Relaxed structures: CoPd on amorphous HfO2

The learned potential PET-MAD made the oxide and the electrode by melting and quenching. DFT then relaxed the atoms toward forces of 0.1 eV/Å.

A periodic stack of oxide and electrode (Co47Hf42O84Pd47), relaxed in r2SCAN:
220
Lattice="10.5 0 0 0 10.5 0 0 0 26.1639" pbc="T T T"
O 10.117 9.78 0.045
Hf 3.568 5.444 0.134
O 8.549 2.818 0.202
Hf 5.061 10.454 0.253
O 6.637 9.008 0.722
Hf 6.549 6.822 0.855
O 0.937 2.035 1.052
O 10.315 7.496 1.128
O 5.228 5.474 1.522
O 0.241 4.512 1.604
O 3.082 4.093 1.665
O 2.851 6.672 1.672
O 4.137 9.39 1.666
O 8.528 0.372 1.812
O 1.491 9.788 1.757
O 5.752 0.919 2.068
O 8.086 6.138 2.137
Hf 10.024 9.312 2.127
Hf 10.026 6.088 2.542
Hf 1.566 3.199 2.597
Hf 2.802 8.437 2.737
Hf 6.639 9.52 2.735
O 6.112 7.59 2.788
Hf 4.073 5.269 3.161
O 8.445 8.48 3.166
O 2.552 1.574 3.474
O 0.692 7.631 3.512
Hf 4.547 1.378 3.592
Hf 8.71 1.481 3.573
O 4.806 3.375 3.716
O 10.204 0.022 3.831
O 10.374 2.772 3.762
O 2.182 4.615 4.09
O 3.756 7.113 4.1
O 5.061 9.942 4.089
O 7.582 2.987 4.245
Hf 7.486 6.846 4.155
O 9.149 5.54 4.352
O 7.563 0.059 4.55
O 5.905 5.574 4.525
O 2.212 9.529 4.5
Hf 1.185 0.9 4.977
Hf 5.929 3.629 5.472
Hf 9.208 3.785 5.486
O 6.365 7.986 5.507
Hf 1.015 8.182 5.499
O 5.293 1.57 5.559
O 9.479 1.615 5.704
O 9.454 8.145 5.771
Hf 4.568 6.936 5.949
Hf 5.755 9.99 6.016
O 1.794 2.481 6.073
Hf 2.099 4.461 6.126
O 4.206 4.793 6.104
Hf 9.026 10.102 6.135
O 2.314 6.753 6.228
O 0.624 10.051 6.374
O 7.571 4.287 6.462
O 0.148 4.794 6.489
O 4.214 8.862 6.681
O 7.36 10.071 7.207
Pd 5.449 2.075 7.807
Pd 9.692 7.644 7.997
Pd 0.178 2.305 8.173
Pd 3.862 4.274 8.193
Pd 1.922 7.621 8.248
Co 10.163 5.026 8.305
Pd 8.175 3.362 8.373
Co 4.092 8.823 8.537
Pd 3.099 0.877 8.553
Pd 5.27 6.546 8.713
Pd 9.197 10.489 8.905
Pd 6.497 9.055 9.033
Co 1.652 5.359 9.273
Pd 7.887 6.023 9.273
Co 6.127 4.131 9.564
Pd 2.093 3.038 9.796
Co 0.437 8.814 9.919
Co 0.885 0.625 9.992
Pd 6.904 1.456 9.955
Co 10.303 6.512 10.121
Co 4.737 0.024 10.248
Co 4.569 2.445 10.199
Co 2.614 9.493 10.162
Co 9.394 2.191 10.271
Co 10.405 4.222 10.443
Pd 8.57 8.373 10.472
Pd 4.018 4.989 10.687
Pd 2.314 7.09 10.812
Co 8.049 4.073 10.855
Pd 4.878 7.996 10.943
Co 2.838 1.135 11.204
Co 6.289 5.842 11.277
Pd 9.578 0.015 11.728
Co 0.709 2.161 11.724
Co 5.924 3.57 11.78
Pd 6.735 9.812 11.773
Pd 8.554 6.287 12.037
Pd 1.86 4.563 12.098
Co 5.242 1.263 12.219
Pd 7.834 2.023 12.343
Pd 1.158 8.978 12.292
Co 3.65 9.869 12.34
Co 3.66 2.956 12.445
Pd 0.507 6.553 12.766
Pd 9.799 3.941 12.955
Co 1.704 0.651 13.143
Pd 3.311 7.487 13.214
Pd 4.721 5.314 13.309
Pd 6.357 7.559 13.354
Co 10.098 1.489 13.738
Co 9.23 8.053 13.728
Co 1.561 2.815 13.838
Pd 7.295 4.798 13.836
Co 5.221 9.771 13.914
Co 3.753 1.23 14.048
Co 5.461 2.957 13.958
Pd 8.07 10.285 13.996
Co 0.148 9.836 14.421
Co 2.719 9.497 14.505
Co 3.405 3.756 14.738
Co 1.452 5.067 14.745
Co 9.621 5.875 14.7
Pd 7.969 2.412 14.879
Co 5.923 1.098 15.127
Pd 1.083 7.575 15.138
Co 7.78 7.044 15.269
Co 3.424 6.127 15.359
Co 4.692 7.982 15.364
Pd 10.307 3.367 15.626
Pd 1.686 1.012 15.677
Co 5.795 5.82 15.699
Co 9.13 8.831 15.894
Co 9.499 0.702 15.958
Pd 6.659 9.34 15.988
Co 4.22 10.351 16.028
Co 6.073 3.329 16.203
Co 4.067 2.191 16.277
Pd 8.212 4.854 16.503
Co 2.071 3.395 16.682
Co 4.173 4.428 16.807
Pd 2.656 8.586 16.963
Pd 1.888 5.848 17.236
Pd 9.952 6.918 17.231
Co 5.85 1.18 17.442
Pd 8.165 2.303 17.514
Pd 0.334 9.674 17.475
Pd 4.465 6.753 17.73
Pd 7.309 7.333 17.679
Co 8.271 10.187 17.659
Co 10.446 4.432 17.79
Pd 0.303 1.853 17.901
Pd 2.899 0.74 18.053
Pd 5.05 9.33 18.065
Pd 6.207 4.782 18.248
Hf 4.186 3.002 19.123
O 5.735 1.721 19.268
O 8.23 10.091 19.5
O 10.433 4.945 19.651
O 2.824 4.377 19.927
O 7.511 6.611 19.919
Hf 1.109 3.302 20.091
O 4.808 6.466 20.054
O 5.36 9.009 20.104
O 2.787 1.81 20.21
Hf 10.098 10.313 20.219
Hf 6.458 0.151 20.276
O 10.188 1.818 20.459
O 1.52 9.745 20.647
O 5.202 3.867 20.849
Hf 9.117 5.913 20.829
O 9.846 8.187 20.994
Hf 6.146 7.51 21.166
Hf 3.834 5.412 21.401
O 8.495 4.011 21.513
O 7.396 1.486 21.622
Hf 3.06 0.317 21.67
O 5.006 0.501 21.813
Hf 1.253 8.064 21.818
O 2.065 6.252 21.864
Hf 6.652 3.298 22.023
O 7.022 9.345 22.048
O 0.813 3.406 22.085
O 9.656 0.116 22.219
Hf 9.572 2.223 22.512
O 7.836 6.875 22.471
O 2.982 8.919 22.542
O 10.209 6.042 22.596
O 4.814 6.899 22.661
O 3.264 4.227 23.032
Hf 8.829 8.738 22.985
O 2.57 1.298 23.245
Hf 6.437 0.465 23.44
Hf 1.27 4.94 23.456
O 0.393 8.561 23.491
O 5.464 2.375 23.564
O 6.935 4.519 23.578
O 7.974 2.056 23.89
O 9.806 3.832 23.978
Hf 8.633 5.698 24.069
Hf 3.84 8.018 24.196
Hf 3.541 2.685 24.342
O 8.029 10.016 24.338
O 5.057 9.685 24.476
O 2.386 6.509 24.718
O 8.965 7.591 24.726
O 10.488 1.475 24.95
O 1.955 3.785 25.172
O 0.049 5.649 25.234
Hf 6.758 3.394 25.255
Hf 0.488 7.683 25.384
O 2.229 9.016 25.356
O 4.784 3.869 25.588
O 4.879 6.967 25.645
O 6.504 1.21 25.651
Hf 8.666 0.786 25.782
O 7.472 5.362 25.798
O 3.419 1.141 25.902
Hf 10.469 3.464 25.937
Hf 1.501 0.313 26.092

A periodic stack of oxide and electrode (Co47Hf42O84Pd47), relaxed in r2SCAN:
220
Lattice="10.5 0 0 0 10.5 0 0 0 25.5489" pbc="T T T"
O 0.749 1.115 0.109
O 4.661 1.058 0.108
O 6.589 9.306 0.232
O 1.093 5.835 0.257
Hf 7.82 0.378 0.48
O 7.054 2.283 0.681
Hf 2.697 7.355 0.679
O 9.403 9.216 0.719
O 3.773 9.102 0.998
O 4.609 3.377 1.417
O 2.67 1.279 1.64
O 4.34 6.576 1.647
O 7.022 7.259 1.633
O 9.691 3.514 1.697
Hf 5.539 8.581 1.907
Hf 0.633 1.686 2.038
O 8.843 1.056 2.147
Hf 0.339 5.17 2.051
Hf 4.644 1.443 2.207
O 6.802 4.779 2.184
O 1.428 7.295 2.226
O 9.347 6.558 2.305
O 6.351 10.443 2.317
Hf 10.23 8.503 2.403
O 1.48 3.495 2.542
Hf 7.959 3.132 2.671
O 0.872 10.214 2.685
Hf 4.699 4.857 2.762
Hf 7.501 6.362 3.45
O 2.93 5.385 3.531
O 3.97 0.189 3.649
O 6.289 2.064 3.618
O 8.751 9.069 3.681
O 3.85 2.884 3.948
O 5.915 8.105 3.891
Hf 7.706 0.33 4.017
O 8.479 4.607 4.05
O 0.519 5.341 4.124
O 0.652 8.315 4.344
O 1.278 1.613 4.381
O 8.821 2.001 4.421
O 5.794 5.414 4.442
Hf 2.049 10.063 4.41
Hf 1.988 3.666 4.519
O 3.169 8.299 4.75
Hf 1.96 6.66 4.829
O 8.47 6.965 5.187
Hf 4.792 1.548 5.264
O 6.151 0.014 5.351
Hf 4.942 8.819 5.54
Hf 9.52 5.189 5.724
Hf 9.642 8.579 5.674
Hf 10.204 1.457 5.826
O 0.23 3.484 5.851
O 8.729 10.413 5.851
O 3.533 0.085 6.001
O 2.626 5.086 5.96
O 0.747 10.151 5.995
O 5.119 3.243 6.327
O 0.34 6.775 6.254
Hf 5.76 5.142 6.46
O 5.016 7.069 6.541
O 7.713 4.816 6.693
Pd 2.627 1.312 7.606
Pd 5.766 0.789 7.973
Co 4.561 2.965 8.095
Pd 2.948 4.834 8.08
Pd 0.171 4.133 8.157
Pd 0.486 9.322 8.235
Pd 0.915 6.694 8.305
Pd 6.347 8.682 8.348
Co 4.661 6.842 8.424
Pd 8.361 10.318 8.429
Pd 10.402 1.462 8.489
Pd 7.834 2.569 8.452
Co 8.022 5.022 8.519
Pd 8.771 7.534 8.482
Pd 3.814 9.451 8.647
Co 5.578 4.637 9.257
Co 1.786 2.624 9.582
Co 6.624 6.529 9.609
Co 1.801 0.164 9.819
Co 3.953 1.292 9.774
Co 5.84 2.49 10.081
Co 9.652 3.287 10.164
Co 3.678 3.632 10.245
Co 1.861 5.402 10.214
Pd 9.739 5.731 10.332
Pd 2.465 7.855 10.265
Co 0.004 8.099 10.324
Co 4.111 5.914 10.441
Co 8.406 1.459 10.544
Co 5.019 8.095 10.549
Pd 6.284 10.492 10.483
Co 9.629 10.063 10.613
Pd 7.422 4.384 10.927
Pd 7.763 8.224 10.945
Co 0.238 1.454 11.118
Co 3.623 9.983 11.22
Co 2.487 1.542 11.495
Pd 1.118 3.744 11.783
Co 1.178 9.655 11.761
Co 5.165 3.746 12.047
Co 4.785 1.274 12.087
Co 6.923 2.097 12.105
Pd 5.776 6.395 12.338
Pd 0.837 6.768 12.33
Co 8.117 10.491 12.364
Co 5.541 9.323 12.492
Co 9.734 8.72 12.565
Pd 9.194 3.051 12.651
Pd 3.102 5.414 12.709
Pd 8.697 5.919 12.784
Pd 3.29 8.078 12.889
Pd 3.112 2.867 13.425
Pd 10.461 0.799 13.502
Co 7.073 4.152 13.526
Pd 2.722 0.223 13.63
Pd 7.5 8.174 13.598
Co 5.559 2.397 13.958
Co 1.033 8.777 14.014
Pd 0.373 4.74 14.146
Co 4.855 4.556 14.259
Pd 7.774 1.377 14.413
Co 5.268 8.144 14.446
Co 9.919 7.148 14.545
Pd 5.162 0.09 14.634
Co 6.465 6.146 14.832
Co 1.757 6.672 14.889
Co 4.005 6.493 14.995
Pd 9.145 9.57 15.047
Co 9.424 3.03 15.183
Co 2.621 4.499 15.322
Co 8.543 5.151 15.304
Pd 1.439 2.177 15.425
Pd 3.09 8.775 15.623
Co 1.039 10.355 15.626
Co 4.184 2.707 15.779
Pd 6.537 3.693 15.934
Co 8.106 7.453 15.893
Pd 0.512 8.13 16.599
Pd 6.197 8.902 16.55
Pd 6.428 1.153 16.733
Co 4.372 4.91 16.693
Pd 3.368 0.696 16.848
Pd 9.305 1.146 16.77
Pd 0.38 4.076 16.849
Co 4.527 7.112 17.168
Co 8.532 3.453 17.285
Pd 2.137 6.086 17.334
Pd 6.766 5.942 17.374
Co 2.711 3.366 17.462
Pd 9.462 6.161 17.486
Pd 8.753 9.118 17.745
Pd 0.869 0.005 18.01
Co 5.054 3.147 17.963
Pd 2.862 8.769 18.202
O 2.008 2.748 19.086
O 8.544 2.882 19.097
O 4.894 7.262 19.051
Hf 7.483 1.015 19.194
O 5.432 1.783 19.26
O 7.112 9.558 19.39
O 5.317 4.314 19.487
Hf 3.324 1.065 19.581
O 2.215 5.803 19.63
Hf 8.194 4.981 19.66
Hf 0.179 2.433 19.903
O 10.19 4.617 19.975
O 1.37 0.47 20.072
Hf 4.08 5.804 20.151
O 4.198 9.879 20.239
Hf 5.671 8.596 20.334
O 7.252 6.708 20.381
O 9.315 0.782 20.553
O 9.765 7.659 20.59
Hf 0.682 6.19 20.87
Hf 0.155 9.544 20.947
O 6.771 1.252 21.149
Hf 5.574 2.954 21.074
O 1.714 8.167 21.066
O 7.387 3.995 21.181
O 3.683 2.155 21.304
O 0.905 2.511 21.757
O 4.309 4.578 21.835
O 4.23 7.177 21.817
Hf 8.218 7.38 22.044
O 6.522 8.789 22.214
O 1.656 5.224 22.344
O 9.383 5.609 22.289
O 9.052 9.35 22.336
Hf 8.099 0.702 22.5
Hf 2.642 3.357 22.694
O 6.854 6.016 22.923
Hf 2.475 8.258 22.933
O 0.887 10.1 22.854
O 8.983 2.472 22.977
O 6.15 2.967 23.145
Hf 7.81 4.206 23.175
O 0.579 7.424 23.336
Hf 4.792 5.79 23.529
Hf 0.365 1.71 23.71
O 3.751 9.646 23.703
O 2.497 1.618 23.83
O 6.758 0.49 23.97
Hf 0.257 5.454 24.004
Hf 5.674 9.289 23.988
O 0.884 3.582 24.132
O 3.844 4.053 24.248
O 3.143 6.818 24.247
O 8.529 7.688 24.214
Hf 10.11 9.024 24.349
O 9.234 0.425 24.372
O 5.645 7.351 24.652
O 8.884 5.066 24.793
O 6.253 4.8 24.927
Hf 5.391 2.908 25.086
O 1.593 8.924 25.166
Hf 2.73 0.289 25.391
Hf 7.376 6.458 25.36

A periodic stack of oxide and electrode (Co47Hf42O84Pd47), relaxed in r2SCAN:
220
Lattice="10.5 0 0 0 10.5 0 0 0 25.742" pbc="T T T"
Hf 2.824 9.818 0.009
O 0.98 0.356 0.146
O 6.103 0.505 0.398
Hf 1.041 4.372 0.48
Hf 6.617 9.127 0.739
O 7.453 5.014 1.112
O 10.106 6.048 1.059
O 8.11 1.977 1.287
O 10.239 3.168 1.39
Hf 10.066 0.884 1.525
O 2.037 5.926 1.537
O 4.645 5.902 1.475
O 7.741 7.557 1.463
O 2.86 8.318 1.502
O 4.886 2.464 1.613
O 3.464 0.214 1.73
O 2.627 3.443 1.783
Hf 0.816 7.602 1.986
O 10.207 9.342 2.124
O 5.389 8.449 2.211
Hf 6.343 1.286 2.345
Hf 8.508 3.829 2.294
O 7.491 10.049 2.396
Hf 6.267 6.599 2.562
O 1.142 1.321 2.663
Hf 3.227 1.818 2.983
Hf 3.348 5.086 2.988
Hf 3.686 9.186 3.223
O 7.294 2.64 3.584
O 7.217 5.102 3.596
O 9.396 0.846 3.668
O 2.042 7.94 3.675
O 5.03 0.637 3.753
O 9.676 4.475 3.83
O 10.012 7.252 3.757
Hf 8.758 9.19 3.766
O 4.279 3.472 4.089
O 4.761 6.225 4.059
O 7.498 7.634 4.089
O 2.614 0.064 4.235
O 1.863 5.32 4.3
Hf 0.777 0.772 4.593
O 2.047 2.546 4.736
Hf 8.578 6.038 4.915
Hf 6.181 4.099 5.113
O 4.736 8.825 5.052
O 7.482 10.401 5.146
O 0.052 9.385 5.152
Hf 8.265 1.837 5.329
Hf 0.592 4.078 5.287
Hf 1.013 7.444 5.344
O 10.249 2.192 5.697
Hf 5.489 0.124 5.822
O 6.12 2.182 5.846
O 8.113 3.905 5.826
O 6.724 6.034 5.95
Hf 4.765 7.046 6.046
O 10.335 5.848 6.052
Hf 3.465 2.994 6.177
O 4.594 4.73 6.309
O 2.763 7.169 6.27
O 3.826 1.088 6.509
O 1.86 4.003 6.909
Pd 9.528 8.719 7.001
Pd 6.783 8.754 7.629
Pd 8.286 0.791 7.747
Co 6.958 6.058 7.795
Pd 7.92 3.535 8.094
Co 4.921 4.934 8.116
Pd 9.438 6.248 8.309
Pd 4.247 9.344 8.299
Pd 0.367 0.187 8.357
Pd 2.87 1.228 8.502
Co 2.703 4.52 8.491
Pd 2.654 7.126 8.475
Pd 0.469 3.059 8.628
Co 5.228 7.082 8.969
Pd 6.06 0.689 9.089
Co 0.421 8.136 9.157
Pd 8.667 9.276 9.517
Pd 4.653 2.884 9.575
Co 7.439 7.15 9.749
Co 2.085 9.576 9.703
Pd 6.521 4.929 10.007
Pd 9.373 1.658 10.09
Pd 1.143 5.651 10.219
Co 6.132 8.994 10.162
Co 7.115 2.55 10.317
Co 2.205 3.345 10.331
Pd 9.172 4.385 10.367
Pd 3.861 5.39 10.485
Co 1.506 1.22 10.576
Co 4.035 0.139 10.661
Pd 3.754 8.14 10.799
Co 0.083 9.919 10.894
Pd 9.511 7.082 10.979
Co 1.309 7.994 11.367
Co 5.779 7.002 11.464
Pd 7.792 0.236 11.619
Co 5.627 1.382 11.645
Co 3.396 2.075 11.73
Co 0.351 2.903 11.717
Co 7.664 8.293 11.978
Co 2.18 10.072 12.018
Pd 5.331 3.808 12.111
Co 5.636 9.491 12.293
Co 2.658 6.477 12.358
Pd 8.247 2.894 12.515
Pd 7.506 5.546 12.492
Pd 2.304 4.169 12.715
Pd 10.293 5.313 12.706
Co 10.019 8.771 12.772
Pd 10.101 0.814 12.955
Co 1.858 1.767 13.393
Co 4.888 5.883 13.428
Pd 3.701 8.327 13.549
Pd 4.044 0.482 13.619
Co 6.529 1.189 13.67
Co 1.062 7.401 13.678
Co 6.351 7.717 13.713
Co 10.469 3.19 13.988
Co 8.754 7.107 13.977
Co 4.036 2.938 14.055
Pd 8.177 9.708 14.164
Co 6.457 3.499 14.257
Pd 1.449 9.905 14.419
Co 2.924 5.884 14.543
Co 8.641 4.492 14.644
Co 6.761 5.759 14.975
Pd 8.481 1.791 15.071
Pd 5.788 9.766 15.233
Pd 0.422 5.638 15.272
Co 0.589 1.526 15.429
Pd 2.079 3.624 15.474
Co 4.806 4.549 15.535
Co 5.386 1.868 15.568
Pd 10.053 8.432 15.615
Co 2.121 7.734 15.692
Co 2.947 1.301 15.764
Pd 4.79 7.247 15.784
Co 7.357 7.929 15.803
Co 3.475 9.471 15.868
Co 8.776 6.187 16.247
Pd 9.94 3.479 16.637
Pd 7.079 3.519 16.672
Pd 9.777 0.275 16.988
Pd 2.971 5.603 17.08
Pd 7.05 0.629 17.182
Co 4.534 0.451 17.256
Pd 3.912 2.941 17.382
Pd 6.554 6.093 17.387
Co 1.481 2.065 17.46
Pd 0.642 7.081 17.563
Pd 1.931 10.075 17.598
Co 3.401 8.024 17.733
Co 5.631 8.973 17.767
Pd 8.38 8.424 17.886
O 1.353 2.584 19.317
O 4.54 3.507 19.428
O 3.539 7.185 19.396
O 0.787 9.903 19.419
O 6.358 5.921 19.468
O 0.786 6.234 19.46
O 9.335 4.143 19.639
Hf 5.116 1.655 19.66
O 5.773 9.107 19.69
O 7.093 2.275 19.811
Hf 0.732 4.377 20.077
O 8.896 8.456 20.096
Hf 7.477 4.366 20.246
Hf 4.331 5.438 20.231
Hf 0.358 8.045 20.168
Hf 7.11 7.659 20.426
O 3.436 0.498 20.519
Hf 1.174 0.997 20.48
Hf 3.893 8.824 20.588
O 9.81 1.253 21.202
O 2.689 4.828 21.2
O 8.136 5.976 21.359
O 1.978 8.64 21.395
O 5.687 4.586 21.51
O 4.983 7.172 21.46
Hf 7.884 1.562 21.558
O 5.551 1.482 21.69
O 0.366 4.26 22.04
O 0.079 7.09 21.985
O 7.868 3.391 22.2
O 1.909 1.635 22.333
O 7.17 8.418 22.326
O 4.518 9.498 22.491
Hf 3.852 0.931 22.7
Hf 9.515 5.579 22.85
O 7.552 0.48 23.246
Hf 2.231 4.567 23.237
O 10.302 9.812 23.24
O 4.02 3.352 23.405
Hf 6.09 4.37 23.423
Hf 5.438 7.873 23.367
Hf 1.211 8.174 23.37
O 2.619 6.608 23.554
Hf 8.505 9.149 23.741
O 2.249 9.963 23.749
Hf 0.732 1.13 24.013
O 7.907 5.227 24.113
O 5.189 6.003 24.145
O 9.542 7.373 24.192
O 0.453 5.051 24.388
O 9.513 1.905 24.603
O 3.848 1.009 24.783
O 1.757 2.794 24.839
O 6.104 2.912 24.838
O 7.02 7.984 24.797
Hf 7.594 1.495 25.047
O 4.443 8.492 25.15
O 3.021 4.765 25.276
O 1.535 8.015 25.426
Hf 3.953 2.864 25.513
O 8.437 10.059 25.566
Hf 8.438 6.399 25.725
Hf 3.378 6.726 25.705

A periodic stack of oxide and electrode (Co47Hf42O84Pd47), relaxed in r2SCAN:
220
Lattice="10.5 0 0 0 10.5 0 0 0 25.4598" pbc="T T T"
O 9.195 8.365 0.142
O 9.679 0.387 0.156
Hf 5.644 4.553 0.276
Hf 3.253 7.214 0.316
O 4.916 0.561 0.383
Hf 3.289 2.053 0.543
O 1.361 1.427 0.846
Hf 7.472 7.268 0.768
O 9.174 6.034 1.097
O 9.068 2.936 1.194
O 7.338 10.334 1.157
O 1.502 6.543 1.386
O 3.272 8.968 1.529
O 4.07 5.771 1.608
Hf 7.269 1.942 1.719
O 5.416 2.987 1.719
O 5.725 7.885 1.759
O 6.829 5.476 1.862
O 0.796 9.532 1.854
O 2.925 3.486 2.017
Hf 5.184 9.88 1.97
Hf 9.309 9.692 2.088
Hf 8.97 4.605 2.443
O 3.487 0.979 2.487
O 8.188 8.084 2.613
O 0.401 3.989 2.781
Hf 2.153 5.262 2.78
O 8.798 0.872 2.986
O 5.997 0.956 3.18
O 7.624 3.28 3.216
Hf 5.389 6.147 3.169
Hf 2.254 10.017 3.205
Hf 4.309 2.728 3.433
O 4.423 9.537 3.912
O 1.179 1.01 4.098
O 3.503 6.371 4.098
O 5.533 4.372 4.194
O 8.7 5.722 4.182
O 9.825 9.234 4.242
O 1.01 5.751 4.449
Hf 0.839 2.898 4.454
O 2.747 3.802 4.458
Hf 8.065 7.888 4.578
O 6.044 7.358 4.652
Hf 8.988 0.657 5
O 9.431 2.725 4.995
O 2.159 8.845 4.963
O 7.446 9.719 5.125
Hf 5.656 0.304 5.219
O 4.416 1.839 5.235
Hf 7.259 3.605 5.201
Hf 4.109 8.067 5.432
O 7.219 1.648 5.664
Hf 9.966 5.556 5.919
Hf 2.55 5.302 5.969
O 9.307 7.51 6.121
Hf 0.478 8.717 6.133
O 0.858 3.997 6.275
O 10.256 0.074 6.465
O 8.192 4.742 6.496
O 4.892 9.483 6.535
O 3.907 6.589 6.724
O 1.15 6.702 6.672
Pd 4.888 3.249 6.85
Pd 6.695 5.3 7.964
Pd 6.762 1.782 8.091
Pd 1.456 0.689 8.151
Pd 9.339 1.294 8.183
Pd 0.47 3.449 8.374
Pd 3.367 9.132 8.461
Pd 3.055 3.986 8.616
Pd 1.423 6.174 8.736
Pd 9.255 6.315 8.798
Pd 3.985 1.421 8.929
Pd 4.174 6.449 8.916
Pd 0.631 8.632 8.887
Pd 5.871 9.953 8.919
Co 8.341 9.673 9.065
Co 5.516 3.588 9.248
Pd 8.273 3.698 9.409
Pd 6.968 7.545 9.394
Co 1.858 2.155 10.073
Pd 10.292 0.082 10.332
Co 7.993 1.12 10.373
Co 10.41 4.756 10.361
Co 5.989 5.417 10.409
Co 2.434 10.27 10.424
Co 5.914 1.823 10.542
Co 2.511 7.844 10.544
Co 9.193 8.245 10.549
Co 4.87 8.331 10.521
Co 10.086 2.503 10.588
Co 2.046 5.61 10.955
Pd 3.961 3.89 11.102
Co 8.119 6 11.13
Co 7.255 9.456 11.111
Co 5.099 10.378 11.309
Co 7.023 3.631 11.539
Co 4.137 6.438 11.474
Co 3.535 1.487 11.561
Pd 10.499 6.687 11.86
Co 0.977 9.038 11.854
Co 1.314 1.045 12.02
Pd 1.353 3.559 12.041
Co 6.324 7.179 11.971
Co 8.648 2.164 12.31
Pd 3.375 9.132 12.549
Co 6.847 0.795 12.637
Pd 9.315 4.402 12.623
Co 5.277 2.561 12.767
Co 5.633 4.993 12.807
Co 2.21 7.032 12.843
Pd 8.47 8.111 12.942
Pd 9.632 10.497 12.892
Co 6.046 9.157 13.144
Co 4.544 0.488 13.548
Pd 3.212 4.822 13.477
Co 7.573 5.914 13.537
Co 2.912 2.282 13.665
Co 7.133 3.548 13.878
Pd 4.675 7.113 13.921
Pd 1.641 0.061 14.207
Pd 0.249 2.51 14.207
Pd 0.346 8.171 14.185
Pd 0.739 5.34 14.252
Co 7.767 10.025 14.461
Co 8.387 1.748 14.581
Co 6.17 1.536 14.826
Co 4.774 3.331 14.886
Co 6.961 7.663 14.909
Co 3.416 9.129 15.066
Pd 9.011 4.455 15.338
Co 6.202 5.278 15.261
Co 9.926 0.239 15.411
Pd 2.366 7.026 15.508
Co 2.213 3.622 15.598
Pd 5.644 9.764 15.646
Pd 3.571 1.09 15.81
Co 4.024 5.243 15.771
Pd 9.017 8.532 16.097
Co 1.195 1.507 16.3
Pd 7.02 3.152 16.532
Co 7.882 0.442 16.562
Pd 4.953 7.377 16.611
Pd 1.183 9.296 16.571
Co 9.504 2.286 16.665
Pd 10.498 6.215 16.827
Pd 7.848 6.336 16.955
Pd 4.058 3.217 17.292
Co 0.758 3.461 17.477
Pd 5.607 1.048 17.622
Pd 2.412 5.338 17.584
Pd 3.669 9.514 17.618
Pd 5.685 5.167 17.785
Pd 6.927 8.879 17.774
Co 9.138 4.271 17.87
O 8.962 1.152 17.995
Pd 2.352 1.488 18.437
O 0.377 8.928 18.591
Hf 0.112 0.29 18.941
O 8.178 3.738 19.417
Hf 7.625 1.805 19.49
O 5.691 2.118 19.533
Hf 0.12 7.157 19.533
O 1.885 6.02 19.57
O 3.955 8.151 19.591
O 5.902 5.586 19.918
O 8.588 7.52 19.946
O 6.405 9.829 19.95
Hf 4.002 6.197 20.013
O 8.937 0.149 20.216
O 3.449 4.154 20.174
O 3.357 0.849 20.276
Hf 1.378 4.09 20.299
Hf 7.827 5.584 20.507
O 10.001 5.41 20.579
Hf 4.495 9.694 20.679
O 0.812 0.555 20.873
Hf 4.441 2.595 20.99
O 0.811 7.953 21.154
Hf 7.671 8.902 21.162
O 0.014 3.021 21.443
O 7.731 1.861 21.527
O 7.104 7.014 21.911
Hf 9.685 1.144 21.972
O 3.868 6.579 22.025
O 2.665 2.746 22.136
O 1.59 5.116 22.143
O 2.941 9.259 22.149
Hf 2.318 0.71 22.275
O 4.546 0.879 22.325
O 8.042 4.54 22.285
O 5.726 9.033 22.287
O 5.417 3.597 22.408
Hf 1.896 7.4 22.65
Hf 10.017 4.689 22.686
O 8.739 9.801 22.679
Hf 7.102 2.827 23.216
O 10.294 6.684 23.238
Hf 5.665 7.108 23.374
O 0.599 0.652 23.483
O 9.195 2.433 23.627
Hf 3.04 4.341 23.573
O 6.747 0.821 23.915
Hf 4.923 10.237 23.936
O 2.929 0.436 24.388
O 2.106 6.031 24.417
O 4.224 8.303 24.372
O 4.473 5.731 24.46
O 1.468 8.304 24.621
O 6.712 8.569 24.636
Hf 8.116 10 24.584
O 1.877 3.209 24.72
O 10.255 4.589 24.712
O 6.853 6.023 24.743
O 4.34 3.259 24.79
O 7.007 3.188 25.221
Hf 0.117 6.596 25.215
Hf 10.435 2.58 25.251
Hf 1.159 10.195 25.277
